Relaxed surfaces of HfSn (P213)

Miller indices refer to the conventional cell with roughly a = 5.6 Å. A slab's termination, or an adsorbate's site, needn't be the most stable one. Unless it was free, the lattice is the bulk crystal's, which may come from another functional.

A (100) slab (12 Hf and 12 Sn atoms), relaxed in r2SCAN+rVV10:
24
Lattice="5.6204 0 0 0 5.6204 0 0 0 30.249" pbc="T T F"
Sn 1.429 2.582 7.56
Hf 4.196 3.374 7.834
Sn 4.771 0.543 8.563
Hf 1.908 5.274 8.779
Sn 0.189 3.354 10.321
Hf 3.042 2.346 10.383
Hf 0.548 0.563 11.428
Sn 3.353 5.189 11.434
Hf 4.991 3.265 13.107
Sn 2.234 2.071 13.291
Sn 5.118 0.369 14.246
Hf 2.222 4.815 14.292
Hf 3.398 2.005 15.957
Sn 0.502 3.179 16.003
Sn 3.386 4.882 16.958
Hf 0.629 0.455 17.142
Sn 2.267 2.378 18.815
Hf 5.072 3.374 18.821
Sn 5.431 0.544 19.928
Hf 2.579 5.157 19.866
Hf 3.713 2.464 21.47
Sn 0.849 3.353 21.686
Hf 1.424 0.564 22.415
Sn 4.191 5.392 22.689

A (110) slab (12 Hf and 12 Sn atoms), relaxed in r2SCAN+rVV10:
24
Lattice="5.6204 0 0 0 7.9484 0 0 0 26.4215" pbc="T T F"
Sn 2.124 1.02 7.475
Sn 3.477 3.537 8.252
Hf 4.945 0.959 8.458
Hf 0.669 3.831 9.112
Hf 3.361 6.205 9.488
Sn 0.517 6.665 9.938
Hf 2.303 1.165 10.431
Sn 5.094 2.11 11.08
Sn 2.344 4.009 11.469
Hf 5.081 4.912 12.184
Sn 3.296 7.194 12.368
Hf 0.529 7.899 12.945
Hf 3.339 2.036 13.477
Sn 0.485 2.742 14.054
Hf 2.271 5.024 14.237
Sn 5.154 5.926 14.953
Sn 2.284 7.826 15.342
Hf 5.113 0.822 15.991
Sn 3.327 3.271 16.484
Hf 0.551 3.731 16.933
Hf 3.479 6.105 17.309
Hf 2.135 1.028 17.963
Sn 0.667 6.398 18.169
Sn 4.935 0.968 18.947

A (201) slab (20 Hf and 20 Sn atoms), relaxed in r2SCAN+rVV10:
40
Lattice="5.6204 0 0 0 12.5676 0 0 0 25.8409" pbc="T T F"
Sn 3.503 4.656 7.461
Sn 1.533 1.268 7.726
Sn 4.991 11.392 7.897
Hf 2.212 10.864 7.961
Hf 3.96 7.479 8.108
Hf 4.324 1.967 8.244
Hf 0.723 5.33 8.162
Sn 1.106 8.198 8.167
Hf 2.111 3.106 10.036
Sn 3.436 9.441 10.299
Hf 3.142 12.475 10.318
Sn 4.975 3.977 10.421
Sn 2.494 6.122 10.374
Sn 0.287 0.784 10.527
Hf 0.647 10.3 10.528
Hf 5.258 7.075 10.834
Sn 3.419 1.917 12.498
Hf 2.293 7.964 12.743
Hf 3.478 4.802 12.853
Sn 2.329 11.018 12.87
Hf 0.668 2.738 12.988
Sn 5.14 9.09 12.971
Hf 5.103 12.144 13.098
Sn 0.609 5.623 13.343
Hf 2.448 0.465 15.007
Sn 3.097 6.756 15.314
Hf 3.457 9.808 15.313
Sn 2.165 3.564 15.42
Sn 5.304 1.418 15.467
Hf 0.332 7.633 15.523
Sn 0.626 10.667 15.542
Hf 4.921 4.435 15.804
Hf 1.514 5.574 17.597
Hf 1.15 0.062 17.732
Hf 3.533 2.211 17.679
Sn 3.916 11.91 17.674
Sn 2.18 8.716 17.944
Hf 5.022 9.244 17.88
Sn 4.343 6.273 18.115
Sn 0.693 2.885 18.379

A (210) slab (20 Hf and 20 Sn atoms), relaxed in r2SCAN+rVV10:
40
Lattice="5.6204 0 0 0 12.5676 0 0 0 28.9773" pbc="T T F"
Sn 2.318 12.467 7.757
Hf 5.165 12.139 8.754
Hf 3.316 9.686 8.859
Sn 3.591 2.071 9.208
Sn 0.478 9.418 9.534
Sn 2.386 6.941 9.89
Hf 0.775 2.058 10.145
Hf 2.355 11.803 10.692
Hf 3.204 4.294 11.095
Hf 5.04 7.133 11.054
Sn 5.154 12.413 11.604
Sn 0.364 4.435 11.928
Sn 3.225 9.31 11.884
Sn 2.318 1.616 12.551
Hf 0.457 9.769 12.735
Hf 2.108 6.712 12.96
Hf 5.075 2.106 13.542
Hf 3.367 11.654 13.831
Sn 4.987 7.302 13.98
Sn 3.324 4.339 14.201
Sn 0.514 11.999 14.777
Sn 2.177 9.036 14.998
Hf 0.556 4.684 15.147
Hf 2.265 1.664 15.435
Hf 4.919 9.626 16.018
Hf 3.267 6.569 16.243
Sn 5.128 2.154 16.426
Sn 3.174 11.903 17.049
Sn 0.415 7.028 17.093
Sn 2.343 3.925 17.373
Hf 2.23 9.204 17.923
Hf 0.394 12.044 17.882
Hf 5.165 4.535 18.286
Hf 3.585 1.712 18.832
Sn 5.196 9.397 19.087
Sn 3.288 6.92 19.443
Sn 0.78 1.7 19.769
Hf 0.506 6.652 20.118
Hf 2.355 4.199 20.224
Sn 5.128 3.871 21.22
